Relaxed structures: P-4m2 CdZnTe2(100) [zincblende (110)] on Fm-3m CaF2(110)

3 cells of CdZnTe2(100) on 4 of CaF2(110), with [011] along [1-10]; the film is strained by +0.0% and −1.8% in the plane and +1.1% along its normal. The learned potential PET-MAD placed the film on the substrate, for up to three pairs of terminations. DFT then relaxed up to 6 Å on each side of the interface, with the rest of the substrate held and the rest of the film rigid, and the same atoms of each slab alone.

The strained slab of P-4m2 CdZnTe2(100) [zincblende (110)] alone (15 Cd, 30 Te and 15 Zn atoms), relaxed in r2SCAN+rVV10:
60
Lattice="7.6747 0 0 0 10.8537 0 0 0 33.6" pbc="T T F"
Te 7.131 2.99 6.53
Te 2.014 6.607 6.527
Te 4.575 10.226 6.528
Cd 7.032 0.348 7.262
Cd 1.912 3.964 7.261
Cd 4.471 7.584 7.264
Zn 3.603 0.058 8.853
Te 3.686 2.711 8.949
Zn 6.163 3.675 8.853
Te 6.247 6.329 8.949
Zn 1.046 7.294 8.854
Te 1.129 9.947 8.95
Te 7.298 2.865 11.137
Te 2.183 6.483 11.137
Te 4.74 10.1 11.137
Cd 7.418 0.065 11.19
Cd 2.302 3.683 11.191
Cd 4.861 7.3 11.19
Zn 3.599 0.056 13.39
Te 3.696 2.699 13.39
Zn 6.158 3.674 13.39
Te 6.254 6.317 13.39
Zn 1.041 7.292 13.39
Te 1.138 9.935 13.39
Cd 7.435 0.048 15.63
Te 7.319 2.846 15.628
Cd 2.319 3.666 15.63
Te 2.203 6.464 15.628
Cd 4.877 7.284 15.63
Te 4.761 10.082 15.628
Zn 3.599 0.056 17.868
Te 3.696 2.699 17.868
Zn 6.158 3.674 17.868
Te 6.254 6.317 17.868
Zn 1.041 7.292 17.868
Te 1.138 9.935 17.868
Cd 7.435 0.048 20.108
Te 7.319 2.846 20.106
Cd 2.319 3.666 20.108
Te 2.203 6.464 20.106
Cd 4.877 7.284 20.108
Te 4.761 10.082 20.106
Zn 3.599 0.056 22.346
Te 3.696 2.699 22.346
Zn 6.158 3.674 22.346
Te 6.254 6.317 22.346
Zn 1.041 7.292 22.346
Te 1.138 9.935 22.346
Te 7.378 2.811 24.514
Te 2.261 6.428 24.514
Te 4.819 10.046 24.514
Cd 2.402 3.615 24.7
Cd 4.96 7.233 24.7
Cd 7.518 10.851 24.7
Zn 3.263 0.298 26.268
Zn 5.821 3.916 26.268
Zn 0.705 7.534 26.268
Te 3.634 2.751 27.073
Te 6.192 6.369 27.073
Te 1.076 9.987 27.073

The interface (40 Ca, 15 Cd, 80 F, 30 Te and 15 Zn atoms), relaxed in r2SCAN+rVV10:
180
Lattice="7.6747 0 0 0 10.8537 0 0 0 53.76" pbc="T T F"
F 0.003 1.426 6.589
F 3.84 1.426 6.589
F 0.003 4 6.597
F 3.841 4 6.597
F 0.003 6.853 6.589
F 3.84 6.853 6.589
F 0.003 9.427 6.597
F 3.841 9.427 6.597
Ca 1.921 2.713 6.777
Ca 5.759 2.713 6.777
Ca 1.921 8.14 6.777
Ca 5.759 8.14 6.777
Ca 0.001 0 8.448
Ca 3.839 0 8.448
Ca 0.001 5.427 8.448
Ca 3.839 5.427 8.448
F 1.921 1.349 8.551
F 5.758 1.349 8.551
F 1.921 4.078 8.553
F 5.758 4.078 8.553
F 1.921 6.775 8.551
F 5.758 6.775 8.551
F 1.921 9.505 8.553
F 5.758 9.505 8.553
F 0.001 1.355 10.434
F 3.839 1.355 10.434
F 0.001 4.071 10.435
F 3.839 4.071 10.435
F 0.001 6.782 10.434
F 3.839 6.782 10.434
F 0.001 9.498 10.435
F 3.839 9.498 10.435
Ca 1.919 2.713 10.47
Ca 5.757 2.713 10.47
Ca 1.919 8.14 10.47
Ca 5.757 8.14 10.47
Ca 0 0 12.364
Ca 3.837 0 12.364
F 1.919 1.357 12.364
F 5.756 1.357 12.364
F 1.919 4.07 12.364
F 5.756 4.07 12.364
Ca 0 5.427 12.364
Ca 3.837 5.427 12.364
F 1.919 6.784 12.364
F 5.756 6.784 12.364
F 1.919 9.497 12.364
F 5.756 9.497 12.364
F 0 1.357 14.283
F 3.837 1.357 14.283
Ca 1.919 2.713 14.283
Ca 5.756 2.713 14.283
F 0 4.07 14.283
F 3.837 4.07 14.283
F 0 6.784 14.283
F 3.837 6.784 14.283
Ca 1.919 8.14 14.283
Ca 5.756 8.14 14.283
F 0 9.497 14.283
F 3.837 9.497 14.283
Ca 0 0 16.202
Ca 3.837 0 16.202
F 1.919 1.357 16.202
F 5.756 1.357 16.202
F 1.919 4.07 16.202
F 5.756 4.07 16.202
Ca 0 5.427 16.202
Ca 3.837 5.427 16.202
F 1.919 6.784 16.202
F 5.756 6.784 16.202
F 1.919 9.497 16.202
F 5.756 9.497 16.202
F 0 1.357 18.12
F 3.837 1.357 18.12
Ca 1.919 2.713 18.12
Ca 5.756 2.713 18.12
F 0 4.07 18.12
F 3.837 4.07 18.12
F 0 6.784 18.12
F 3.837 6.784 18.12
Ca 1.919 8.14 18.12
Ca 5.756 8.14 18.12
F 0 9.497 18.12
F 3.837 9.497 18.12
Ca 0.024 0.015 19.994
Ca 3.825 0.014 20.006
F 1.924 1.361 20.032
F 5.762 1.362 20.026
F 1.918 4.068 20.026
F 5.761 6.786 19.989
F 1.93 9.488 20.004
F 5.758 9.53 19.993
F 5.762 4.067 20.065
Ca 3.844 5.403 20.052
Ca 7.671 5.399 20.071
F 1.915 6.771 20.14
Ca 5.768 8.209 21.834
F 0.054 9.462 21.85
F 0.005 1.326 21.919
F 3.854 1.318 21.926
F 3.794 4.027 21.931
F 3.809 9.457 21.883
Ca 1.93 2.66 22.04
Ca 5.763 2.678 22.015
F 0.059 4.03 21.969
Ca 1.922 8.116 22.032
F 4.049 6.74 22.073
F 7.446 6.718 22.109
F 1.908 6.575 23.626
F 5.752 4.197 23.713
F 5.816 9.415 23.693
Ca 0.016 10.8 23.711
F 1.95 1.193 23.821
F 5.761 1.213 23.82
Ca 3.795 5.314 23.82
Ca 3.857 10.771 23.752
F 1.942 3.993 23.947
Ca 0.051 5.301 23.897
F 1.909 9.464 23.88
F 5.747 6.383 25.136
Te 0.079 2.387 26.604
Te 5.136 9.67 26.723
Te 2.576 5.982 26.806
Zn 5.077 7.008 26.877
Zn 2.261 3.5 27.468
Zn 7.316 10.838 27.506
Cd 6.486 3.31 28.954
Te 6.303 6.106 29.066
Cd 1.308 6.904 29.113
Cd 3.91 10.479 29.077
Te 3.817 2.434 29.234
Te 1.207 9.716 29.226
Te 0.102 2.373 31.311
Zn 5.173 6.9 31.343
Zn 2.579 3.313 31.407
Te 2.692 5.959 31.361
Te 5.245 9.555 31.367
Zn 0.015 10.581 31.425
Te 3.761 2.481 33.605
Cd 6.435 3.301 33.607
Te 6.319 6.099 33.605
Cd 1.319 6.919 33.607
Te 1.203 9.717 33.605
Cd 3.877 10.537 33.607
Te 0.138 2.334 35.845
Zn 2.599 3.309 35.844
Te 2.696 5.952 35.845
Zn 5.158 6.927 35.844
Te 5.254 9.57 35.845
Zn 0.041 10.545 35.844
Te 3.761 2.481 38.083
Cd 6.435 3.301 38.084
Te 6.319 6.099 38.083
Cd 1.319 6.919 38.084
Te 1.203 9.717 38.083
Cd 3.877 10.537 38.084
Te 0.138 2.334 40.323
Zn 2.599 3.309 40.322
Te 2.696 5.952 40.323
Zn 5.158 6.927 40.322
Te 5.254 9.57 40.323
Zn 0.041 10.545 40.322
Te 3.761 2.481 42.561
Cd 6.435 3.301 42.562
Te 6.319 6.099 42.561
Cd 1.319 6.919 42.562
Te 1.203 9.717 42.561
Cd 3.877 10.537 42.562
Te 0.159 2.322 44.78
Zn 2.639 3.284 44.85
Te 2.717 5.94 44.78
Zn 5.197 6.902 44.85
Te 5.275 9.558 44.78
Zn 0.08 10.52 44.85
Cd 6.058 3.578 46.464
Cd 0.942 7.196 46.464
Cd 3.5 10.813 46.464
Te 3.599 2.604 47.185
Te 6.157 6.222 47.185
Te 1.041 9.84 47.185

The strained slab of P-4m2 CdZnTe2(100) [zincblende (110)] alone (15 Cd, 30 Te and 15 Zn atoms), relaxed in r2SCAN+rVV10:
60
Lattice="7.6747 0 0 0 10.8537 0 0 0 33.6" pbc="T T F"
Te 0.088 2.405 6.525
Te 2.646 6.023 6.525
Te 5.205 9.64 6.525
Zn 2.269 3.575 7.348
Zn 4.827 7.192 7.347
Zn 7.386 10.811 7.348
Cd 6.506 3.286 8.875
Cd 1.39 6.904 8.875
Cd 3.948 10.521 8.875
Te 3.818 2.474 9.111
Te 6.376 6.093 9.111
Te 1.259 9.711 9.112
Te 0.143 2.358 11.222
Te 2.701 5.976 11.223
Te 5.26 9.594 11.223
Zn 2.608 3.329 11.307
Zn 5.166 6.947 11.308
Zn 0.05 10.566 11.308
Te 3.798 2.485 13.496
Cd 6.473 3.305 13.497
Te 6.357 6.103 13.496
Cd 1.356 6.923 13.497
Te 1.24 9.72 13.496
Cd 3.915 10.54 13.497
Te 0.175 2.337 15.735
Zn 2.637 3.312 15.735
Te 2.733 5.955 15.735
Zn 5.195 6.93 15.735
Te 5.292 9.573 15.735
Zn 0.079 10.548 15.735
Te 3.798 2.485 17.974
Cd 6.473 3.305 17.975
Te 6.357 6.103 17.974
Cd 1.356 6.923 17.975
Te 1.24 9.72 17.974
Cd 3.915 10.54 17.975
Te 0.175 2.337 20.213
Zn 2.637 3.312 20.213
Te 2.733 5.955 20.213
Zn 5.195 6.93 20.213
Te 5.292 9.573 20.213
Zn 0.079 10.548 20.213
Te 3.798 2.485 22.451
Cd 6.473 3.305 22.453
Te 6.357 6.103 22.451
Cd 1.356 6.923 22.453
Te 1.24 9.72 22.451
Cd 3.915 10.54 22.453
Te 0.196 2.325 24.671
Zn 2.676 3.287 24.74
Te 2.755 5.943 24.671
Zn 5.234 6.905 24.74
Te 5.313 9.561 24.671
Zn 0.118 10.523 24.74
Cd 6.096 3.581 26.354
Cd 0.979 7.199 26.354
Cd 3.538 10.817 26.354
Te 3.637 2.608 27.075
Te 6.195 6.226 27.075
Te 1.079 9.844 27.075
